Relaxed point defects in Mg3Te2Se (Cc)

Each is one defect in a periodic cell, named by the atoms that it adds and removes. Nearby atoms may have rearranged, and its site needn't be the most stable one. Unless it was free, the lattice is the bulk crystal's, which may come from another functional.

One interstitial H atom (HMg24Se8Te16, charge +1), loosely relaxed in r2SCAN+rVV10:
49
Lattice="-6.3751 6.6507 7.2232 -6.3751 -6.6507 7.2232 8.9692 -6.6507 7.2311" pbc="T T T"
Mg -1.23 -0.988 3.616
Te -2.451 -3.275 4.626
Te 1.354 -1.169 4.61
Se -2.415 1.065 4.619
Mg -6.336 -5.659 7.213
Mg 1.301 -5.689 7.198
Mg -2.524 0.97 7.207
Mg -2.542 -3.177 7.39
Mg -6.156 -1.124 7.389
Mg 1.48 -1.097 7.378
Mg -6.514 3.471 7.509
Te -3.817 3.277 8.117
Te -3.747 -5.534 8.23
Te 3.898 -5.503 8.201
Se -3.732 -1.058 8.24
Te 0.07 1.133 8.206
Te 0.112 -3.377 8.256
H 1.757 -3.349 10.637
Mg 0.066 -7.653 10.797
Mg -3.783 -0.967 10.83
Mg 4.186 -5.675 10.929
Mg -3.804 3.163 10.918
Mg 3.888 -10.103 11.013
Mg -3.647 -5.583 11
Mg -7.589 -3.477 10.959
Mg -0.373 -3.482 10.959
Mg -7.425 1.13 11
Mg 0.269 1.148 10.965
Te -1.179 -9.931 11.788
Te 2.652 -7.76 11.848
Te -4.968 -3.28 11.823
Te 2.942 -3.25 11.845
Te -8.793 -1.127 11.835
Se -4.998 1.071 11.832
Se -1.207 -5.664 11.87
Te -1.168 -1.058 11.871
Mg -1.262 -5.673 14.462
Mg -1.227 -9.821 14.561
Mg -5.071 -3.176 14.591
Mg -8.723 -1.112 14.606
Mg -1.076 -1.102 14.644
Te 1.397 -10.024 15.427
Se -2.461 -7.725 15.441
Se -6.29 -1.069 15.438
Te 1.341 -5.569 15.455
Te -2.447 -3.369 15.466
Se 1.359 -1.017 15.47
Mg -2.347 -7.465 17.992
Se -3.691 -5.576 19.073

One interstitial H atom (HMg48Se16Te32, charge -1), relaxed in r2SCAN+rVV10:
97
Lattice="5.0781 0 -14.4503 -15.3443 0 -0.0079 -7.6722 13.3014 -0.0039" pbc="T T T"
Mg -10.255 0.973 -14.457
Mg -10.251 10.169 -14.352
Mg -6.374 3.407 -14.346
Mg 1.246 3.471 -14.28
Mg -2.418 5.515 -14.275
Mg -2.61 10.127 -14.275
Mg -13.91 12.153 -14.289
Mg -6.248 12.172 -14.278
Mg -10.028 5.612 -13.791
Se -7.459 5.551 -13.551
Te -11.596 7.906 -13.616
Te -7.646 1.098 -13.456
Te -7.632 9.897 -13.453
Te 0.025 1.114 -13.441
Te -11.483 3.234 -13.442
Te -3.764 3.234 -13.445
Se 0.019 5.578 -13.427
Te -3.792 7.77 -13.427
Te -15.339 9.929 -13.436
Se -11.473 12.247 -13.45
Se -3.815 12.241 -13.428
H -9.938 5.87 -11.794
Mg -8.107 5.697 -11.035
Mg -11.03 7.328 -10.96
Mg -0.028 5.671 -10.824
Mg -11.563 12.198 -10.839
Mg -3.837 12.311 -10.827
Mg -7.498 1.086 -10.674
Mg 0.132 1.133 -10.66
Mg -11.544 3.131 -10.672
Mg -3.936 3.201 -10.659
Mg -15.297 9.775 -10.653
Mg -7.675 9.861 -10.668
Mg -3.73 7.673 -10.638
Te -5.273 5.5 -9.881
Te -12.627 9.791 -9.935
Te -16.563 12.13 -9.854
Se -5.058 1.004 -9.85
Se 2.569 1.022 -9.801
Te -8.911 3.3 -9.808
Te -1.279 3.385 -9.826
Te -12.784 5.47 -9.832
Se -1.269 7.695 -9.81
Te -5.038 10.013 -9.833
Te -8.937 12.193 -9.843
Se -8.822 7.809 -9.716
Mg -5.108 0.943 -7.26
Mg -12.795 0.967 -7.215
Mg -16.613 7.593 -7.224
Mg -8.932 7.626 -7.18
Mg -12.776 10.049 -7.19
Mg -8.951 3.444 -7.057
Mg -1.292 3.475 -7.054
Mg -12.606 5.513 -7.069
Mg -4.931 5.511 -7.129
Mg -5.126 10.106 -7.065
Mg -16.424 12.148 -7.085
Mg -8.774 12.174 -7.073
Se -13.975 12.181 -6.277
Te -10.173 1.077 -6.236
Te -2.511 1.114 -6.219
Te -6.31 3.241 -6.229
Te -14.008 3.262 -6.19
Se -10.164 5.564 -6.21
Se -2.508 5.574 -6.182
Te -14.015 7.741 -6.205
Te -6.32 7.746 -6.211
Te -17.831 9.9 -6.229
Te -10.17 9.926 -6.217
Se -6.34 12.219 -6.206
Mg -14.024 12.297 -3.683
Mg -10.217 5.647 -3.614
Mg -2.459 5.662 -3.56
Mg -6.386 12.311 -3.61
Mg -10.023 1.066 -3.469
Mg -6.381 3.158 -3.461
Mg -6.21 7.744 -3.452
Mg -17.896 9.798 -3.455
Mg -10.238 9.828 -3.461
Mg -2.365 1.117 -3.444
Mg -14.102 3.226 -3.4
Mg -13.905 7.678 -3.416
Te -11.417 3.324 -2.66
Te -15.242 10.023 -2.671
Se -7.582 1.025 -2.626
Se 0.071 1.052 -2.596
Te -3.754 3.375 -2.602
Te -7.615 5.502 -2.604
Se -11.431 7.705 -2.636
Se -3.783 7.689 -2.622
Te -7.601 10.013 -2.602
Te -19.124 12.146 -2.615
Te -11.445 12.18 -2.606
Te -15.281 5.512 -2.381
Mg -7.639 0.957 -0.02
Mg -19.254 7.639 -0.043
Mg -11.44 7.629 -0.046

One interstitial P atom (Mg24PSe8Te16, charge -3), relaxed in r2SCAN+rVV10:
49
Lattice="-6.3751 6.6507 7.2232 -6.3751 -6.6507 7.2232 8.9692 -6.6507 7.2311" pbc="T T T"
Mg 2.576 -3.45 3.82
Mg -1.299 -1.027 3.753
Se -2.67 1.055 4.518
Te -2.588 -3.344 4.619
Te 1.348 -1.128 4.771
Mg -2.993 0.982 7.094
Mg 1.26 -5.7 7.227
Mg -6.328 -1.188 7.331
Mg -2.458 -3.138 7.39
Mg -6.082 -5.672 7.585
Mg 1.674 -0.767 7.668
Te -0.477 1.133 7.866
Te 3.889 -5.502 8.104
Te 0.185 -3.289 8.227
Se -3.915 -1.149 8.235
Te -3.936 3.344 8.254
Se 7.869 -7.646 8.405
Te -3.461 -5.547 8.408
Mg 0.594 1.11 10.566
Mg 0.01 -7.618 10.855
Mg 3.888 -5.531 10.868
Mg -3.78 -1.009 10.851
Mg -0.029 -3.49 11.021
Mg -7.486 1.088 10.986
Mg -3.576 -5.55 11.171
Mg -7.668 -3.453 11.186
Te -1.073 -10.075 11.624
Te -1.081 -0.963 11.59
Te 2.648 -7.88 11.77
Te 2.633 -3.192 11.797
Se -5.041 1.049 11.839
Te -8.974 -1.096 11.872
Se -1.156 -5.602 12.015
Te -4.977 -3.277 11.993
Mg -0.725 -0.734 14.336
Mg -0.985 -10.056 14.376
Mg 2.423 -3.156 14.581
Mg -8.624 -1.221 14.635
Mg -1.57 -5.619 14.783
Mg -4.779 -3.542 14.899
Te -2.009 -2.873 15.22
Se -2.151 -8.104 15.287
Te 1.298 -5.564 15.447
Se -6.18 -1.191 15.471
Te 1.475 -10.096 15.647
P -3.735 -5.487 16.315
Mg -2.701 -7.318 17.828
Mg -2.668 -3.787 17.916
Se -3.724 -5.596 19.588

One interstitial P atom (Mg24PSe8Te16, charge -1), loosely relaxed in r2SCAN+rVV10:
49
Lattice="-6.3751 6.6507 7.2232 -6.3751 -6.6507 7.2232 8.9692 -6.6507 7.2311" pbc="T T T"
Mg -1.242 -1.074 3.627
Se -2.592 0.953 4.5
Te -2.438 -3.367 4.639
Te 1.352 -1.153 4.691
Mg -3.102 0.839 7.011
Mg 1.282 -5.594 7.206
Mg -6.108 -5.745 7.34
Mg -2.54 -3.317 7.405
Mg -6.273 -1.275 7.418
Mg 1.58 -1.031 7.481
Te 3.882 -5.449 8.158
Te 0.094 -3.289 8.224
Te -1.011 1.977 8.186
Te -4.131 3.257 8.239
Te -3.512 -5.762 8.296
Se -3.857 -1.256 8.252
Mg -3.762 -1.002 10.843
Mg 0.464 1.2 10.849
Mg 0.078 -7.615 10.875
Mg 3.964 -5.575 10.895
Mg -0.021 -3.438 10.986
Mg -7.442 1.005 11.032
Mg -3.76 3.151 10.994
Mg -3.585 -5.586 11.056
Mg -7.586 -3.58 11.151
Te -1.109 -0.984 11.717
Te 2.615 -3.311 11.821
Se -4.999 1.035 11.843
Te -1.103 -9.923 11.885
Te 2.678 -7.833 11.873
Se -1.148 -5.579 11.905
Te -4.926 -3.307 11.918
Te -8.809 -1.239 11.959
Mg -1.272 -5.655 14.503
Mg -0.935 -0.884 14.487
Mg -1.105 -9.822 14.643
Mg 2.284 -3.223 14.573
Mg -4.823 -3.208 14.726
Mg -8.498 -1.558 14.734
Te -2.116 -3.17 15.425
Se -2.31 -7.763 15.546
Te 1.338 -5.668 15.489
Se -6.087 -1.025 15.523
Se 1.412 -1.012 15.49
Te 1.469 -10.192 15.586
P -5.042 -5.474 15.75
Mg -2.444 -7.653 18.139
Mg -2.466 -3.52 18.161
Se -3.554 -5.601 19.235

One interstitial P atom (Mg24PSe8Te16, charge +1), relaxed in r2SCAN+rVV10:
49
Lattice="-6.3751 6.6507 7.2232 -6.3751 -6.6507 7.2232 8.9692 -6.6507 7.2311" pbc="T T T"
Mg -1.305 -0.884 3.541
Se -2.518 1.167 4.53
Te -2.441 -3.208 4.581
Te 1.285 -1.119 4.64
Mg -2.57 1.196 7.109
Mg 1.308 -5.686 7.176
Mg -6.242 -0.973 7.244
Mg -2.608 -2.955 7.336
Mg -6.436 3.555 7.337
Mg 1.395 -1.185 7.438
Se -3.826 -0.815 8.037
Te 3.884 -5.521 8.183
Te -3.933 -5.366 8.183
Te -0.016 -3.461 8.231
Te 0.014 1.106 8.164
Te -3.813 3.42 8.224
P -3.296 -3.767 10.135
Mg -3.802 -0.904 10.609
Mg 0.202 -7.848 10.765
Mg -7.921 -3.319 10.842
Mg 4.007 -5.514 10.947
Mg 0.15 1.035 10.94
Mg -0.095 -3.613 11.019
Mg -7.42 1.177 11.032
Mg -3.858 3.186 10.979
Mg -3.206 -5.923 11.319
Te 2.76 -7.844 11.737
Te -5.234 -3.145 11.687
Te -1.217 -10 11.774
Te 2.577 -3.3 11.816
Te -1.27 -1.201 11.797
Se -4.995 1.053 11.82
Te -8.953 -0.974 11.918
Se -0.821 -5.878 12.046
Mg 2.359 -12.188 14.376
Mg -1.344 -9.81 14.53
Mg -1.159 -5.777 14.592
Mg -5.05 -3.262 14.575
Mg -1.115 -1.114 14.569
Mg -8.707 -1.051 14.684
Te 1.298 -9.847 15.356
Te -2.437 -3.434 15.367
Se -6.256 -1.116 15.389
Se 1.32 -0.98 15.413
Se -2.542 -7.744 15.495
Te 1.408 -5.449 15.517
Mg -2.588 -7.658 18.088
Mg -2.452 -3.552 18.152
Se -3.79 -5.584 19.036

One interstitial P atom (Mg24PSe8Te16, charge +3), relaxed in r2SCAN+rVV10:
49
Lattice="-6.3751 6.6507 7.2232 -6.3751 -6.6507 7.2232 8.9692 -6.6507 7.2311" pbc="T T T"
Mg -1.308 -0.979 3.573
Mg 2.179 -3.189 4.021
Se -2.539 1.105 4.415
Te -2.424 -3.263 4.636
Te 1.22 -0.805 4.813
Mg -2.701 0.815 6.877
Mg -6.337 -5.743 7.227
Mg 1.267 -5.634 7.191
Mg -2.595 -3.233 7.393
Mg -6.219 -1.177 7.351
Mg 1.406 -1.262 7.536
Mg 5.009 -3.291 7.564
Te 3.843 -5.652 8.174
Se -3.771 -1.061 8.197
Te -3.791 -5.578 8.288
Te 0.01 -3.437 8.322
Te -0.12 1.291 8.273
Te -3.62 3.229 8.339
P -2.138 1.696 9.846
Mg 0.122 -7.533 10.738
Mg -3.753 -0.861 10.792
Mg 3.958 -5.587 10.93
Mg -7.609 -3.458 10.854
Mg -3.549 -5.404 11.027
Mg -7.499 1.089 11.038
Mg 0.091 -3.532 11.086
Mg 0.507 0.946 11.189
Te -1.199 -10.013 11.654
Te 2.63 -7.839 11.824
Te -5.005 -3.168 11.764
Te -8.824 -1.192 11.849
Te -1.148 -1.126 11.829
Se -5.027 1.149 11.829
Se -1.155 -5.646 11.881
Te 2.73 -3.304 11.92
Mg -1.247 -5.753 14.454
Mg -5.019 -2.998 14.502
Mg 2.376 -3.328 14.635
Mg -1.034 -1.196 14.628
Mg -8.67 -1.018 14.57
Te 1.318 -10.089 15.303
Te -2.473 -3.457 15.409
Se -6.292 -1.023 15.427
Se -2.528 -7.766 15.467
Te 1.323 -5.662 15.515
Se 1.412 -1.13 15.461
Mg -2.415 -7.697 18.07
Mg -2.424 -3.458 18.174
Se -3.507 -5.61 19.103

One interstitial P atom (Mg24PSe8Te16, charge -2, atomic moments summing to 0.2 μB), loosely relaxed in r2SCAN+rVV10:
49
Lattice="-6.3751 6.6507 7.2232 -6.3751 -6.6507 7.2232 8.9692 -6.6507 7.2311" pbc="T T T"
Mg -1.171 -1.059 3.585
Mg 2.61 -3.507 3.829
Se -2.42 0.982 4.435
Te -2.425 -3.341 4.628
Te 1.383 -1.152 4.732
Mg -3.417 0.931 6.885
Mg -6.128 -5.715 7.327
Mg 1.368 -5.603 7.254
Mg -6.083 -1.07 7.274
Mg -2.538 -3.301 7.413
Mg 1.555 -1.037 7.51
Te 0.103 -3.318 8.226
Te -1.179 1.95 8.166
Te -3.516 -5.761 8.258
Te 3.925 -5.455 8.336
Se -3.753 -1.247 8.324
Te -4.178 3.384 8.346
Mg 0.036 -7.664 10.845
Mg -3.746 -1.02 10.878
Mg 0.446 1.203 10.87
Mg -3.586 -5.595 11.024
Mg -7.514 -3.564 11.006
Mg -0.036 -3.431 10.986
Mg -7.445 1.012 11.051
Mg 4.031 -5.628 11.189
Te 2.617 -7.946 11.755
Te 2.596 -3.291 11.797
Te -1.104 -0.984 11.773
Te -1.125 -9.949 11.928
Se -1.145 -5.598 11.882
Te -4.908 -3.325 11.939
Te -8.788 -1.268 11.938
Se -4.997 1.019 11.884
Mg -1.262 -5.678 14.483
Mg 2.299 -3.241 14.537
Mg -0.969 -0.895 14.55
Mg -1.081 -9.847 14.692
Mg -4.915 -3.247 14.749
Mg -8.49 -1.608 14.72
Te -2.169 -3.218 15.391
Se 1.411 -1.015 15.45
Te 1.573 -10.04 15.459
Se -2.324 -7.769 15.536
Te 1.319 -5.65 15.505
Se -6.098 -1.026 15.502
P -5.187 -5.492 15.747
Mg -2.426 -7.671 18.129
Mg -2.444 -3.569 18.126
Se -3.543 -5.628 19.213

One interstitial P atom (Mg24PSe8Te16, atomic moments summing to 0.5 μB), loosely relaxed in r2SCAN+rVV10:
49
Lattice="-6.3751 6.6507 7.2232 -6.3751 -6.6507 7.2232 8.9692 -6.6507 7.2311" pbc="T T T"
Mg -1.245 -1.042 3.632
Mg 2.538 -3.464 3.826
Se -2.584 0.991 4.505
Te -2.415 -3.345 4.642
Te 1.337 -1.104 4.733
Mg -3.179 0.801 6.986
Mg 1.278 -5.598 7.214
Mg -6.165 -5.758 7.31
Mg -2.532 -3.284 7.401
Mg -6.267 -1.295 7.407
Mg 1.589 -1.097 7.517
Te -0.898 1.902 7.975
Te 3.885 -5.503 8.141
Te 0.09 -3.308 8.249
Te -3.593 -5.677 8.313
Se -3.862 -1.255 8.283
Te -4.008 3.252 8.265
Mg 0.091 -7.595 10.87
Mg 3.973 -5.569 10.88
Mg -3.778 -1.007 10.877
Mg 0.015 -3.443 11.008
Mg -7.44 1.021 11.031
Mg 0.453 1.211 11.011
Mg -3.577 -5.563 11.076
Mg -7.582 -3.552 11.087
Te -1.11 -0.999 11.724
Te -1.143 -9.917 11.807
Te 2.65 -3.313 11.843
Te 2.689 -7.834 11.858
Se -1.137 -5.575 11.896
Te -8.802 -1.223 11.936
Se -5.008 1.039 11.858
Te -4.942 -3.305 11.96
Mg -1.192 -5.707 14.479
Mg -0.946 -0.962 14.498
Mg -1.145 -9.868 14.587
Mg 2.371 -3.232 14.599
Mg -8.599 -1.342 14.714
Mg -4.826 -3.124 14.77
Te -2.14 -3.264 15.427
Te 1.43 -10.2 15.532
Se -2.3 -7.786 15.512
Te 1.391 -5.667 15.489
Se -6.155 -1.01 15.52
Se 1.412 -1.045 15.493
P -5.079 -5.51 15.83
Mg -2.416 -7.685 18.107
Mg -2.429 -3.512 18.184
Se -3.533 -5.618 19.197

One interstitial Na atom (Mg24NaSe8Te16, charge -1), relaxed in r2SCAN+rVV10:
49
Lattice="-6.3751 6.6507 7.2232 -6.3751 -6.6507 7.2232 8.9692 -6.6507 7.2311" pbc="T T T"
Mg -1.183 -0.916 3.496
Te -2.22 -3.286 4.411
Se -2.535 1.017 4.623
Te 1.361 -1.086 4.656
Mg -6.2 -5.406 7.164
Mg -2.963 -3.207 7.166
Mg -5.867 -1.61 7.19
Mg -2.505 1.008 7.223
Mg 1.227 -5.647 7.253
Mg 1.41 -1.165 7.434
Mg -6.472 3.438 7.396
Te 3.861 -5.512 8.178
Te -0.101 -3.382 8.172
Te -3.8 3.262 8.193
Te -3.645 -5.669 8.309
Se -3.611 -0.978 8.338
Mg -0.158 -7.44 10.799
Mg -7.367 1.056 10.812
Mg 4.009 -5.469 10.95
Mg 0.042 -3.48 10.919
Mg -3.812 -0.952 10.86
Mg -3.638 -5.515 11.034
Mg -7.845 -3.454 11.01
Mg -3.877 3.193 10.962
Mg 0.016 0.908 11.05
Te 2.467 -7.61 11.71
Te -5.141 -3.266 11.673
Te -1.205 -9.916 11.775
Te 2.648 -3.208 11.824
Te -8.915 -1.039 11.833
Se -1.254 -5.475 11.936
Se -5.01 1.06 11.877
Te -1.286 -1.261 11.955
Mg 4.015 -10.023 12.124
Mg -4.855 -3.196 14.348
Mg -1.147 -5.646 14.546
Mg -1.329 -9.796 14.576
Mg -8.683 -1.208 14.594
Mg -1.012 -1.117 14.728
Te 1.533 -5.752 15.301
Se -2.508 -7.681 15.443
Se -6.23 -1.179 15.426
Se 1.473 -0.941 15.37
Te 1.221 -10.034 15.513
Te -6.257 -5.46 15.452
Te -2.368 -3.378 15.576
Na -4.833 -3.311 17.334
Mg -2.548 -7.551 18.034
Se -3.876 -5.558 19.001

One interstitial Na atom (Mg24NaSe8Te16, atomic moments summing to 0.2 μB), relaxed in r2SCAN+rVV10:
49
Lattice="-6.3751 6.6507 7.2232 -6.3751 -6.6507 7.2232 8.9692 -6.6507 7.2311" pbc="T T T"
Mg -1.195 -0.91 3.547
Te -2.241 -3.269 4.512
Te 1.37 -1.083 4.63
Se -2.512 1.052 4.607
Mg 1.284 -5.683 7.236
Mg -2.507 1.02 7.203
Mg -2.654 -3.185 7.267
Mg -6.062 -1.294 7.269
Mg 1.461 -1.138 7.405
Mg -6.42 3.439 7.393
Te -3.717 -5.59 8.188
Te 3.901 -5.512 8.189
Te 0.02 -3.391 8.212
Se -3.678 -1.016 8.228
Te 0.105 1.163 8.236
Te -3.771 3.276 8.214
Mg -0.137 -7.442 10.832
Mg -3.827 -0.966 10.787
Mg -3.654 -5.512 10.938
Mg -7.792 -3.451 10.946
Mg -7.389 1.061 10.895
Mg 4.037 -5.462 10.954
Mg 0.052 -3.479 10.969
Mg -3.86 3.19 10.98
Mg 0.003 0.896 11.06
Te -5.116 -3.269 11.671
Te -1.193 -9.919 11.789
Te 2.515 -7.63 11.75
Te 2.661 -3.218 11.842
Te -8.903 -1.076 11.821
Mg 4.006 -10.054 11.936
Se -1.28 -5.478 11.911
Te -1.317 -1.269 11.941
Se -5.001 1.048 11.858
Mg 2.631 -12.282 14.407
Mg -4.903 -3.203 14.358
Mg -1.231 -5.63 14.519
Mg -1.268 -9.804 14.582
Mg -8.688 -1.169 14.59
Mg -1.075 -1.157 14.722
Te 1.332 -10.046 15.431
Se -2.475 -7.701 15.447
Te 1.438 -5.653 15.367
Se 1.401 -1.037 15.421
Se -6.237 -1.161 15.451
Te -2.422 -3.389 15.651
Na -4.911 -3.315 17.338
Mg -2.534 -7.564 18.032
Se -3.872 -5.573 19.023

One interstitial Na atom (Mg48NaSe16Te32, charge +1), relaxed in r2SCAN+rVV10:
97
Lattice="5.0781 0 -14.4503 -15.3443 0 -0.0079 -7.6722 13.3014 -0.0039" pbc="T T T"
Mg -6.455 3.486 -14.293
Mg 1.216 3.49 -14.277
Mg -10.098 5.524 -14.293
Mg -2.427 5.546 -14.283
Mg -10.291 10.144 -14.298
Mg -2.651 10.131 -14.303
Mg -13.936 12.204 -14.3
Mg -6.277 12.19 -14.292
Te -7.678 1.13 -13.451
Te -3.815 3.279 -13.45
Te -3.842 7.777 -13.456
Te -7.664 9.92 -13.454
Te -0.006 1.137 -13.445
Te -11.497 3.28 -13.449
Se -7.668 5.601 -13.441
Se 0.027 5.641 -13.381
Te -11.534 7.777 -13.439
Te -15.341 9.923 -13.434
Se -11.508 12.244 -13.441
Se -3.836 12.252 -13.445
Na -14.043 7.756 -11.66
Mg -7.665 5.668 -10.853
Mg -11.562 12.314 -10.854
Mg -3.938 12.359 -10.862
Mg 0.126 1.035 -10.683
Mg -7.545 1.185 -10.686
Mg -3.96 3.138 -10.692
Mg -11.567 3.179 -10.688
Mg -0.203 5.412 -10.738
Mg -3.677 7.766 -10.694
Mg -7.68 9.835 -10.688
Mg -11.204 7.766 -10.604
Mg -15.564 10.061 -10.597
Te -12.821 5.549 -9.853
Se -1.195 7.708 -9.883
Te -12.818 9.998 -9.859
Se -5.132 1.024 -9.815
Se 2.543 1.088 -9.812
Te -8.944 3.425 -9.827
Te -5.073 5.529 -9.84
Se -8.834 7.71 -9.786
Te -5.054 10.029 -9.841
Te -8.974 12.128 -9.828
Te -16.716 12.346 -9.773
Te -1.354 3.194 -9.749
Mg -16.638 7.621 -7.26
Mg -12.828 0.98 -7.221
Mg -5.159 0.975 -7.214
Mg -8.972 7.625 -7.189
Mg -8.999 3.481 -7.051
Mg -4.972 5.524 -7.064
Mg -12.848 10.12 -7.057
Mg -5.163 10.137 -7.07
Mg -8.812 12.177 -7.05
Mg -1.345 3.438 -6.983
Mg -12.649 5.535 -7.048
Mg -16.494 12.22 -7
Te -17.861 9.918 -6.271
Te -10.238 1.149 -6.193
Te -2.566 1.091 -6.185
Te -14.04 3.279 -6.22
Te -6.365 3.274 -6.219
Se -10.216 5.592 -6.21
Se -2.53 5.593 -6.24
Te -14.057 7.77 -6.227
Te -6.367 7.775 -6.243
Te -10.215 9.918 -6.23
Se -14.049 12.234 -6.211
Se -6.376 12.241 -6.214
Mg -2.576 5.656 -3.652
Mg -10.265 5.675 -3.612
Mg -14.101 12.323 -3.613
Mg -6.431 12.338 -3.621
Mg -13.919 7.77 -3.452
Mg -6.298 7.772 -3.482
Mg -10.288 9.835 -3.455
Mg -17.934 9.86 -3.506
Mg -10.09 1.126 -3.424
Mg -2.421 1.117 -3.416
Mg -14.114 3.19 -3.446
Mg -6.441 3.174 -3.447
Se -3.823 7.725 -2.723
Se -7.65 1.059 -2.597
Se 0.022 1.073 -2.596
Te -11.484 3.388 -2.603
Te -3.808 3.395 -2.594
Te -15.339 5.543 -2.609
Te -7.658 5.527 -2.601
Se -11.485 7.716 -2.609
Te -15.32 10.024 -2.612
Te -7.649 10.042 -2.615
Te -19.176 12.175 -2.616
Te -11.507 12.178 -2.604
Mg -19.206 7.642 -0.216
Mg -15.359 0.986 -0.016
Mg -7.686 0.979 -0.007
Mg -11.522 7.63 -0.02

One interstitial Al atom (AlMg24Se8Te16, charge +1), loosely relaxed in r2SCAN+rVV10:
49
Lattice="-6.3751 6.6507 7.2232 -6.3751 -6.6507 7.2232 8.9692 -6.6507 7.2311" pbc="T T T"
Mg -1.349 -1.021 3.614
Te -2.519 -3.316 4.61
Te 1.366 -1.162 4.625
Se -2.575 1.051 4.645
Mg 1.296 -5.712 7.206
Mg -2.598 0.96 7.222
Mg -6.198 -1.112 7.343
Mg -6.407 3.432 7.346
Mg -2.559 -3.154 7.373
Mg 1.47 -1.158 7.412
Te 3.889 -5.56 8.209
Te -3.803 -5.542 8.249
Te 0.059 -3.423 8.199
Se -3.791 -1.087 8.23
Te 0.019 1.071 8.17
Te -3.795 3.245 8.243
Al -6.122 -5.493 9.973
Mg 0.079 -7.695 10.79
Mg -3.807 -0.993 10.804
Mg 0.142 1.086 10.929
Mg 3.989 -5.559 10.979
Mg 0.057 -3.467 10.964
Mg -7.828 -3.405 11.044
Mg -7.45 1.112 10.996
Mg -3.806 3.114 11.001
Mg -3.401 -5.603 11.13
Te -1.179 -9.945 11.817
Te 2.646 -7.82 11.816
Te -5.035 -3.334 11.791
Te 2.665 -3.276 11.819
Te -1.222 -1.159 11.803
Se -5.037 1.015 11.844
Se -1.026 -5.625 11.878
Te -8.936 -1.055 11.881
Mg 2.501 -12.371 14.239
Mg -1.203 -5.71 14.468
Mg -1.294 -9.869 14.574
Mg -5.124 -3.239 14.605
Mg -8.754 -1.194 14.642
Mg -1.101 -1.142 14.566
Te 1.369 -10.031 15.424
Se -2.458 -7.743 15.43
Te -2.475 -3.411 15.379
Se -6.315 -1.102 15.424
Se 1.343 -1.101 15.405
Te 1.375 -5.558 15.473
Mg -2.53 -7.652 18.004
Mg -2.535 -3.491 18.141
Se -3.778 -5.604 18.94

One interstitial Al atom (AlMg24Se8Te16, charge -1), relaxed in r2SCAN+rVV10:
49
Lattice="-6.3751 6.6507 7.2232 -6.3751 -6.6507 7.2232 8.9692 -6.6507 7.2311" pbc="T T T"
Mg 2.617 -3.357 3.671
Mg -1.338 -1.102 3.701
Te 1.303 -1.088 4.619
Se -2.49 1.017 4.604
Te -2.536 -3.416 4.659
Mg 1.288 -5.375 7.045
Mg -2.551 1.054 7.201
Mg -2.547 -3.119 7.409
Mg -6.173 -1.173 7.418
Mg 1.432 -0.934 7.388
Mg -6.422 3.457 7.351
Mg -6.393 -5.786 7.5
Te -3.769 3.404 8.128
Te 3.836 -5.56 8.203
Te 0.002 1.252 8.224
Te 0.086 -3.192 8.253
Se -3.74 -0.992 8.252
Te -3.818 -5.385 8.39
Mg 0.019 -7.567 10.391
Mg -3.698 -0.917 10.84
Mg 4.041 -5.683 10.979
Mg -7.532 -3.579 10.986
Mg -0.02 -3.474 11.012
Mg -7.421 1.076 10.972
Mg -3.592 -5.494 11.134
Mg 0.646 1.064 11.172
Te -8.804 -1.226 11.655
Se -4.957 1.167 11.704
Te -1.182 -9.907 11.826
Se -1.127 -5.658 11.81
Te 2.621 -3.465 11.821
Te 2.706 -7.89 11.904
Te -4.944 -3.186 11.918
Te -1.091 -1.05 11.855
Mg -1.21 -5.687 14.425
Mg -9.012 -0.893 14.37
Mg -1.313 -9.847 14.571
Mg -1.12 -1.178 14.633
Mg -5.279 -2.785 14.699
Se -6.601 -0.574 15.027
Te 1.326 -10.072 15.445
Se -2.497 -7.71 15.432
Te 1.382 -5.564 15.437
Te -2.474 -3.435 15.467
Se 1.285 -1.171 15.581
Al -5.04 -3.239 17.352
Mg -2.438 -7.923 18.004
Mg -2.638 -3.902 18.396
Se -3.415 -6.125 19.488

One interstitial Al atom (AlMg24Se8Te16, charge +2, atomic moments summing to 0.5 μB), loosely relaxed in r2SCAN+rVV10:
49
Lattice="-6.3751 6.6507 7.2232 -6.3751 -6.6507 7.2232 8.9692 -6.6507 7.2311" pbc="T T T"
Mg -1.4 -1.023 3.599
Te 1.329 -1.064 4.541
Te -2.522 -3.314 4.604
Se -2.562 1.056 4.633
Mg 1.301 -5.721 7.216
Mg -2.58 0.95 7.221
Mg 5.064 -3.263 7.383
Mg -2.547 -3.118 7.358
Mg -6.183 -1.128 7.363
Mg 1.467 -1.146 7.379
Mg -6.409 3.412 7.361
Te 3.886 -5.589 8.244
Te 0.064 -3.42 8.179
Se -3.785 -1.084 8.23
Te 0.025 1.068 8.165
Te -3.798 3.221 8.248
Te -3.857 -5.525 8.273
Al -5.998 -5.351 9.943
Mg 0.092 -7.714 10.799
Mg -3.792 -0.966 10.787
Mg 0.081 -3.457 10.948
Mg 0.113 1.084 10.924
Mg 3.971 -5.569 11.007
Mg -7.427 1.127 10.998
Mg -3.815 3.128 10.996
Mg -7.928 -3.359 11.111
Mg -3.322 -5.592 11.159
Te -5.08 -3.378 11.734
Te -1.195 -9.949 11.849
Te 2.645 -7.846 11.84
Te 2.67 -3.271 11.833
Te -1.228 -1.17 11.808
Se -0.977 -5.622 11.874
Te -8.961 -0.996 11.908
Se -5.022 1.019 11.855
Mg 2.477 -12.425 14.168
Mg -1.194 -5.722 14.462
Mg -5.134 -3.249 14.623
Mg -1.097 -1.143 14.572
Mg -8.76 -1.231 14.663
Se -2.459 -7.759 15.405
Te -2.479 -3.419 15.353
Se -6.322 -1.109 15.424
Se 1.365 -1.084 15.427
Te 1.42 -10.116 15.499
Te 1.375 -5.583 15.477
Mg -2.55 -7.65 17.978
Mg -2.538 -3.498 18.118
Se -3.794 -5.601 18.906
